Relaxed structures: Pnma Cd2GeAs4(100) on P-3m1 Ge2Sb2Te5(0001)

1 cell of Cd2GeAs4(100) on 6 of Ge2Sb2Te5(0001), with [010] along [1-100]; the film is strained by +0.0% and −0.9% in the plane and +0.7% along its normal. The learned potential PET-MAD placed the film on the substrate, for up to three pairs of terminations. DFT then relaxed up to 6 Å on each side of the interface, with the rest of the substrate held and the rest of the film rigid, and the same atoms of each slab alone.

The interface (56 As, 28 Cd, 38 Ge, 24 Sb and 60 Te atoms), relaxed in r2SCAN+rVV10:
206
Lattice="0 7.3495 0 -12.7298 0 0 0 0 71.68" pbc="T T F"
Te -10.605 1.227 6.972
Te -6.362 1.227 6.972
Te -2.118 1.227 6.972
Te -12.727 4.902 6.972
Te -8.483 4.902 6.972
Te -4.24 4.902 6.972
Sb -12.724 0.004 8.678
Sb -8.481 0.004 8.678
Sb -4.238 0.004 8.678
Sb -10.603 3.679 8.678
Sb -6.359 3.679 8.678
Sb -2.116 3.679 8.678
Te -12.728 2.452 10.694
Te -8.484 2.452 10.694
Te -4.241 2.452 10.694
Te -10.606 6.127 10.694
Te -6.363 6.127 10.694
Te -2.12 6.127 10.694
Ge -10.608 1.225 12.354
Ge -6.365 1.225 12.354
Ge -2.122 1.225 12.354
Ge -8.486 4.9 12.354
Ge -4.243 4.9 12.354
Ge 0 4.9 12.354
Te -8.486 0 14.072
Te -4.243 0 14.072
Te 0 0 14.072
Te -10.608 3.675 14.072
Te -6.365 3.675 14.072
Te -2.122 3.675 14.072
Ge -8.486 2.45 15.791
Ge -4.243 2.45 15.791
Ge 0 2.45 15.791
Ge -10.608 6.125 15.791
Ge -6.365 6.125 15.791
Ge -2.122 6.125 15.791
Te -10.608 1.225 17.45
Te -6.365 1.225 17.45
Te -2.122 1.225 17.45
Te -8.486 4.9 17.45
Te -4.243 4.9 17.45
Te 0 4.9 17.45
Sb -8.486 0 19.48
Sb -4.243 0 19.48
Sb 0 0 19.48
Sb -10.608 3.675 19.48
Sb -6.365 3.675 19.48
Sb -2.122 3.675 19.48
Te -8.486 2.45 21.182
Te -4.243 2.45 21.182
Te 0 2.45 21.182
Te -10.608 6.125 21.182
Te -6.365 6.125 21.182
Te -2.122 6.125 21.182
Te -10.608 1.225 24.293
Te -6.365 1.225 24.293
Te -2.122 1.225 24.293
Te -8.486 4.9 24.293
Te -4.243 4.9 24.293
Te 0 4.9 24.293
Sb -8.486 0 25.995
Sb -4.243 0 25.995
Sb 0 0 25.995
Sb -10.608 3.675 25.995
Sb -6.365 3.675 25.995
Sb -2.122 3.675 25.995
Te -8.486 2.45 28.025
Te -4.243 2.45 28.025
Te 0 2.45 28.025
Te -10.608 6.125 28.025
Te -6.365 6.125 28.025
Te -2.122 6.125 28.025
Ge -10.608 1.225 29.684
Ge -6.365 1.225 29.684
Ge -2.122 1.225 29.684
Ge -8.486 4.9 29.684
Ge -4.243 4.9 29.684
Ge 0 4.9 29.684
Te -8.486 0 31.403
Te -4.243 0 31.403
Te 0 0 31.403
Te -10.608 3.675 31.403
Te -6.365 3.675 31.403
Te -2.122 3.675 31.403
Ge -8.486 2.45 33.121
Ge -4.243 2.45 33.121
Ge 0 2.45 33.121
Ge -10.608 6.125 33.121
Ge -6.365 6.125 33.121
Ge -2.122 6.125 33.121
Te -6.347 1.218 34.766
Te -2.083 1.248 34.794
Te -10.604 1.272 34.754
Te -8.498 4.868 34.81
Te -4.215 4.928 34.811
Te -0.022 4.925 34.834
Sb -8.44 0.075 36.732
Sb -10.557 3.655 36.834
Sb -6.395 3.734 36.804
Sb -2.115 3.659 36.835
Sb -4.265 7.348 36.78
Sb -0.009 7.274 36.758
Te -6.398 6.168 38.441
Te -8.476 2.453 38.492
Te -2.075 6.151 38.484
Te -10.562 6.147 38.611
Te -4.311 2.469 38.69
Te -0.037 2.488 38.655
As -4.207 6.084 41.127
Cd -0.53 4.237 41.195
As -11.366 6.096 41.184
Cd -0.544 0.574 41.295
As -7.425 0.646 41.37
As -7.445 4.233 41.377
Ge -4.271 2.442 41.465
As -2.982 0.524 42.238
As -2.941 4.327 42.245
Ge -6.305 6.106 42.462
Cd -9.785 0.653 42.577
As -11.841 2.424 42.632
Cd -9.801 4.224 42.572
As -6.43 2.442 42.685
As -12.465 6.135 44.717
As -5.62 6.076 44.801
Cd -3.49 0.439 44.894
Cd -3.405 4.487 44.905
Ge -12.484 2.428 44.953
As -9.201 0.675 45.21
As -9.257 4.186 45.206
As -1.005 0.535 45.85
As -0.928 4.358 45.871
Ge -10.425 6.12 46.12
Cd -6.706 0.726 46.205
As -4.635 2.489 46.229
Cd -6.805 4.125 46.232
As -10.463 2.413 46.353
As -4.095 6.083 48.347
Cd -0.44 0.448 48.477
Cd -0.343 4.395 48.499
As -11.002 6.159 48.473
Ge -4.058 2.442 48.581
As -7.295 0.679 48.83
As -7.365 4.203 48.856
As -2.893 0.512 49.503
As -2.819 4.338 49.493
Ge -6.124 6.102 49.757
Cd -9.743 0.739 49.868
As -11.911 2.383 49.872
Cd -9.844 4.148 49.856
As -6.089 2.451 49.989
As -12.457 6.132 51.992
Cd -3.483 0.478 52.127
Cd -3.379 4.423 52.116
As -5.55 6.057 52.111
Ge -12.491 2.427 52.225
As -9.185 0.667 52.492
As -9.256 4.19 52.484
As -1.005 0.535 53.129
As -0.928 4.358 53.15
Ge -10.425 6.12 53.4
Cd -6.706 0.726 53.485
As -4.635 2.489 53.509
Cd -6.805 4.125 53.511
As -10.463 2.413 53.633
As -4.095 6.083 55.626
Cd -0.44 0.448 55.756
Cd -0.343 4.395 55.778
As -11.002 6.159 55.752
Ge -4.058 2.442 55.861
As -7.295 0.679 56.109
As -7.365 4.203 56.135
As -2.893 0.512 56.782
As -2.819 4.338 56.772
Ge -6.124 6.102 57.036
Cd -9.743 0.739 57.147
Cd -9.844 4.148 57.136
As -11.911 2.383 57.152
As -6.089 2.451 57.269
As -12.457 6.132 59.271
Cd -3.483 0.478 59.407
Cd -3.379 4.423 59.396
As -5.55 6.057 59.39
Ge -12.491 2.427 59.505
As -9.185 0.667 59.772
As -9.256 4.19 59.763
As -0.986 0.537 60.425
As -0.928 4.35 60.436
Ge -10.45 6.12 60.668
Cd -6.694 0.72 60.807
As -4.607 2.468 60.812
Cd -6.774 4.114 60.812
As -10.449 2.412 60.875
As -11.116 6.118 62.964
As -4.013 6.108 62.963
Cd -0.381 0.711 63.101
Cd -0.374 4.16 63.118
Ge -3.969 2.438 63.192
As -7.248 0.586 63.387
As -7.259 4.298 63.399
Cd -9.826 0.928 63.849
Cd -9.832 3.956 63.867
As -2.845 0.518 64.151
As -2.839 4.352 64.151
As -6.101 2.439 64.469
Ge -6.018 6.119 64.611
As -11.812 2.432 64.769

The strained slab of Pnma Cd2GeAs4(100) alone (56 As, 28 Cd and 14 Ge atoms), relaxed in r2SCAN+rVV10:
98
Lattice="0 7.3495 0 -12.7298 0 0 0 0 38.4" pbc="T T F"
As -11.078 6.113 7.173
Ge -4.033 2.443 7.421
As -4.067 6.109 7.477
As -7.376 0.658 7.902
As -7.383 4.214 7.899
Cd -0.349 0.23 8.168
Cd -0.337 4.63 8.159
As -2.916 0.584 8.614
As -2.903 4.293 8.615
Ge -6.159 6.108 8.836
Cd -9.875 0.432 8.93
Cd -9.883 4.431 8.918
As -11.838 2.427 9.024
As -6.237 2.439 8.968
As -12.461 6.137 11.131
Cd -3.47 0.452 11.226
Cd -3.385 4.474 11.239
As -5.578 6.078 11.204
Ge -12.466 2.43 11.331
As -9.191 0.681 11.576
As -9.244 4.181 11.572
As -0.987 0.535 12.234
As -0.911 4.359 12.255
Ge -10.408 6.12 12.505
Cd -6.688 0.726 12.59
As -4.618 2.49 12.614
Cd -6.788 4.125 12.616
As -10.446 2.413 12.738
As -4.078 6.084 14.732
Cd -0.422 0.449 14.861
Cd -0.326 4.395 14.883
As -10.985 6.16 14.858
Ge -4.04 2.443 14.966
As -7.278 0.679 15.215
As -7.348 4.203 15.241
As -2.876 0.512 15.887
As -2.801 4.339 15.877
Ge -6.107 6.102 16.142
Cd -9.826 4.149 16.241
Cd -9.726 0.739 16.252
As -11.893 2.383 16.257
As -6.071 2.452 16.374
As -12.44 6.133 18.377
Cd -3.466 0.478 18.512
Cd -3.361 4.424 18.501
As -5.532 6.058 18.495
Ge -12.473 2.428 18.61
As -9.168 0.668 18.877
As -9.238 4.19 18.869
As -0.987 0.535 19.514
As -0.911 4.359 19.535
Ge -10.408 6.12 19.784
Cd -6.688 0.726 19.869
As -4.618 2.49 19.893
Cd -6.788 4.125 19.896
As -10.446 2.413 20.017
As -4.078 6.084 22.011
Cd -0.422 0.449 22.141
As -10.985 6.16 22.137
Ge -4.04 2.443 22.245
Cd -0.326 4.395 22.163
As -7.278 0.679 22.494
As -7.348 4.203 22.52
As -2.876 0.512 23.167
As -2.801 4.339 23.157
Ge -6.107 6.102 23.421
Cd -9.726 0.739 23.532
As -11.893 2.383 23.537
Cd -9.826 4.149 23.52
As -6.071 2.452 23.654
As -12.44 6.133 25.656
Cd -3.466 0.478 25.792
Cd -3.361 4.424 25.78
As -5.532 6.058 25.775
Ge -12.473 2.428 25.889
As -9.238 4.19 26.148
As -9.168 0.668 26.156
As -0.968 0.538 26.81
As -0.911 4.351 26.821
Ge -10.432 6.12 27.052
Cd -6.677 0.721 27.192
As -4.59 2.469 27.196
Cd -6.757 4.115 27.197
As -10.432 2.413 27.259
As -11.099 6.119 29.349
As -3.995 6.109 29.348
Cd -0.364 0.712 29.485
Cd -0.356 4.161 29.502
Ge -3.951 2.439 29.576
As -7.231 0.586 29.772
As -7.242 4.299 29.784
Cd -9.808 0.928 30.234
Cd -9.815 3.957 30.251
As -2.828 0.518 30.535
As -2.822 4.353 30.536
As -6.083 2.44 30.854
Ge -6.001 6.12 30.995
As -11.794 2.433 31.153
